Relaxed structures: P63/mmc Re(10-10) on Fm-3m PbSe(100)

8 cells of Re(10-10) on 5 of PbSe(100), with [0001] along [011]; the film is strained by −1.3% and −2.3% in the plane and +1.5% along its normal. The learned potential PET-MAD placed the film on the substrate, for up to three pairs of terminations. DFT then relaxed up to 6 Å on each side of the interface, with the rest of the substrate held and the rest of the film rigid, and the same atoms of each slab alone.

The interface (Pb40Re80Se40), relaxed in r2SCAN+rVV10:
160
Lattice="4.3452 0 0 0 21.726 0 0 0 48" pbc="T T F"
Pb 2.167 2.171 6.915
Se 4.343 4.338 6.895
Pb 2.167 6.516 6.915
Se 4.343 8.683 6.895
Pb 2.167 10.861 6.915
Se 4.343 13.028 6.895
Pb 2.167 15.206 6.915
Se 4.343 17.373 6.895
Pb 2.167 19.552 6.915
Se 4.343 21.718 6.895
Pb 4.342 0 9.793
Se 2.168 2.169 9.8
Pb 4.342 4.345 9.793
Se 2.168 6.514 9.8
Pb 4.342 8.69 9.793
Se 2.168 10.859 9.8
Pb 4.342 13.035 9.793
Se 2.168 15.204 9.8
Pb 4.342 17.381 9.793
Se 2.168 19.55 9.8
Se 0 0 13.002
Pb 2.173 2.173 13.002
Se 0 4.345 13.002
Pb 2.173 6.518 13.002
Se 0 8.69 13.002
Pb 2.173 10.863 13.002
Se 0 13.036 13.002
Pb 2.173 15.208 13.002
Se 0 17.381 13.002
Pb 2.173 19.553 13.002
Pb 0 0 16.074
Se 2.173 2.173 16.074
Pb 0 4.345 16.074
Se 2.173 6.518 16.074
Pb 0 8.69 16.074
Se 2.173 10.863 16.074
Pb 0 13.036 16.074
Se 2.173 15.208 16.074
Pb 0 17.381 16.074
Se 2.173 19.553 16.074
Se 0 0 19.147
Pb 2.173 2.173 19.147
Se 0 4.345 19.147
Pb 2.173 6.518 19.147
Se 0 8.69 19.147
Pb 2.173 10.863 19.147
Se 0 13.036 19.147
Pb 2.173 15.208 19.147
Se 0 17.381 19.147
Pb 2.173 19.553 19.147
Pb 0 0 22.219
Se 2.173 2.173 22.219
Pb 0 4.345 22.219
Se 2.173 6.518 22.219
Pb 0 8.69 22.219
Se 2.173 10.863 22.219
Pb 0 13.036 22.219
Se 2.173 15.208 22.219
Pb 0 17.381 22.219
Se 2.173 19.553 22.219
Pb 2.243 6.514 25.128
Pb 2.244 19.561 25.128
Se 4.292 0.014 25.156
Pb 2.243 2.175 25.156
Se 4.29 4.335 25.157
Se 4.282 8.696 25.166
Pb 2.239 10.871 25.175
Se 4.27 13.035 25.192
Pb 2.239 15.2 25.176
Se 4.282 17.376 25.167
Se 3.4 6.401 28.267
Se 3.398 19.713 28.267
Pb 1.201 8.457 28.491
Pb 1.198 17.657 28.489
Pb 1.206 0.032 28.558
Se 3.409 2.194 28.647
Pb 1.207 4.355 28.557
Se 3.408 10.523 28.615
Se 3.406 15.591 28.615
Pb 1.202 13.058 28.696
Re 3.379 6.267 30.731
Re 3.378 19.852 30.73
Re 3.381 9.026 30.831
Re 3.38 11.738 30.802
Re 3.38 14.379 30.804
Re 3.38 17.092 30.831
Re 3.379 0.84 30.852
Re 3.379 3.552 30.852
Re 1.205 4.915 31.626
Re 1.205 7.655 31.611
Re 1.205 18.463 31.611
Re 1.205 21.203 31.626
Re 1.205 2.196 31.693
Re 1.206 10.353 31.667
Re 1.206 13.059 31.679
Re 1.206 15.765 31.667
Re 3.373 2.196 33.169
Re 3.375 4.921 33.222
Re 3.375 7.622 33.185
Re 3.374 10.341 33.154
Re 3.374 15.777 33.154
Re 3.375 18.497 33.184
Re 3.375 21.198 33.222
Re 3.375 13.059 33.265
Re 1.203 0.825 34.032
Re 1.204 3.568 34.032
Re 1.204 6.274 34.011
Re 1.203 8.979 34.02
Re 1.204 11.701 34.045
Re 1.204 14.417 34.045
Re 1.204 17.14 34.02
Re 1.204 19.844 34.011
Re 3.375 0.842 35.605
Re 3.375 3.551 35.605
Re 3.375 6.271 35.621
Re 3.374 8.984 35.596
Re 3.376 11.698 35.62
Re 3.376 14.421 35.62
Re 3.374 17.135 35.596
Re 3.375 19.848 35.621
Re 1.203 2.197 36.44
Re 1.203 4.912 36.44
Re 1.203 7.628 36.44
Re 1.203 10.344 36.44
Re 1.203 13.06 36.44
Re 1.203 15.775 36.44
Re 1.203 18.491 36.44
Re 1.203 21.207 36.44
Re 3.372 2.196 38.053
Re 3.372 4.912 38.053
Re 3.372 7.628 38.053
Re 3.372 10.343 38.053
Re 3.372 13.059 38.053
Re 3.372 15.775 38.053
Re 3.372 18.491 38.053
Re 3.372 21.206 38.053
Re 1.204 0.839 38.89
Re 1.204 3.555 38.89
Re 1.204 6.271 38.89
Re 1.204 8.986 38.89
Re 1.204 11.702 38.89
Re 1.204 14.418 38.89
Re 1.204 17.134 38.89
Re 1.204 19.849 38.89
Re 3.375 0.842 40.479
Re 3.375 3.557 40.479
Re 3.375 6.273 40.479
Re 3.375 8.989 40.479
Re 3.375 11.704 40.479
Re 3.375 14.42 40.479
Re 3.375 17.136 40.479
Re 3.375 19.852 40.479
Re 1.2 2.194 41.157
Re 1.2 4.909 41.157
Re 1.2 7.625 41.157
Re 1.2 10.341 41.157
Re 1.2 13.057 41.157
Re 1.2 15.772 41.157
Re 1.2 18.488 41.157
Re 1.2 21.204 41.157

The strained slab of P63/mmc Re(10-10) alone (Re80), relaxed in r2SCAN+rVV10:
80
Lattice="4.3452 0 0 0 21.726 0 0 0 24" pbc="T T F"
Re 3.349 0.84 6.853
Re 3.349 3.555 6.853
Re 3.349 6.271 6.853
Re 3.349 8.987 6.853
Re 3.349 11.702 6.853
Re 3.349 14.418 6.853
Re 3.349 17.134 6.853
Re 3.349 19.85 6.853
Re 1.177 2.199 7.568
Re 1.177 4.915 7.568
Re 1.177 7.631 7.568
Re 1.177 10.346 7.568
Re 1.177 13.062 7.568
Re 1.177 15.778 7.568
Re 1.177 18.494 7.568
Re 1.177 21.209 7.568
Re 3.349 2.198 9.15
Re 3.349 4.914 9.15
Re 3.349 7.63 9.15
Re 3.349 10.345 9.15
Re 3.349 13.061 9.15
Re 3.349 15.777 9.15
Re 3.349 18.492 9.15
Re 3.349 21.208 9.15
Re 1.176 0.841 9.984
Re 1.176 3.556 9.984
Re 1.176 6.272 9.984
Re 1.176 8.988 9.984
Re 1.176 11.704 9.984
Re 1.176 14.419 9.984
Re 1.176 17.135 9.984
Re 1.176 19.851 9.984
Re 3.348 0.84 11.58
Re 3.348 3.556 11.58
Re 3.348 6.271 11.58
Re 3.348 8.987 11.58
Re 3.348 11.703 11.58
Re 3.348 14.419 11.58
Re 3.348 17.134 11.58
Re 3.348 19.85 11.58
Re 1.177 2.198 12.401
Re 1.177 4.914 12.401
Re 1.177 7.63 12.401
Re 1.177 10.345 12.401
Re 1.177 13.061 12.401
Re 1.177 15.777 12.401
Re 1.177 18.492 12.401
Re 1.177 21.208 12.401
Re 3.346 2.197 14.013
Re 3.346 4.913 14.013
Re 3.346 7.629 14.013
Re 3.346 10.345 14.013
Re 3.346 13.06 14.013
Re 3.346 15.776 14.013
Re 3.346 18.492 14.013
Re 3.346 21.207 14.013
Re 1.177 0.84 14.85
Re 1.177 3.556 14.85
Re 1.177 6.272 14.85
Re 1.177 8.988 14.85
Re 1.177 11.703 14.85
Re 1.177 14.419 14.85
Re 1.177 17.135 14.85
Re 1.177 19.851 14.85
Re 3.349 0.843 16.44
Re 3.349 3.558 16.44
Re 3.349 6.274 16.44
Re 3.349 8.99 16.44
Re 3.349 11.706 16.44
Re 3.349 14.421 16.44
Re 3.349 17.137 16.44
Re 3.349 19.853 16.44
Re 1.174 2.195 17.118
Re 1.174 4.911 17.118
Re 1.174 7.626 17.118
Re 1.174 10.342 17.118
Re 1.174 13.058 17.118
Re 1.174 15.774 17.118
Re 1.174 18.489 17.118
Re 1.174 21.205 17.118
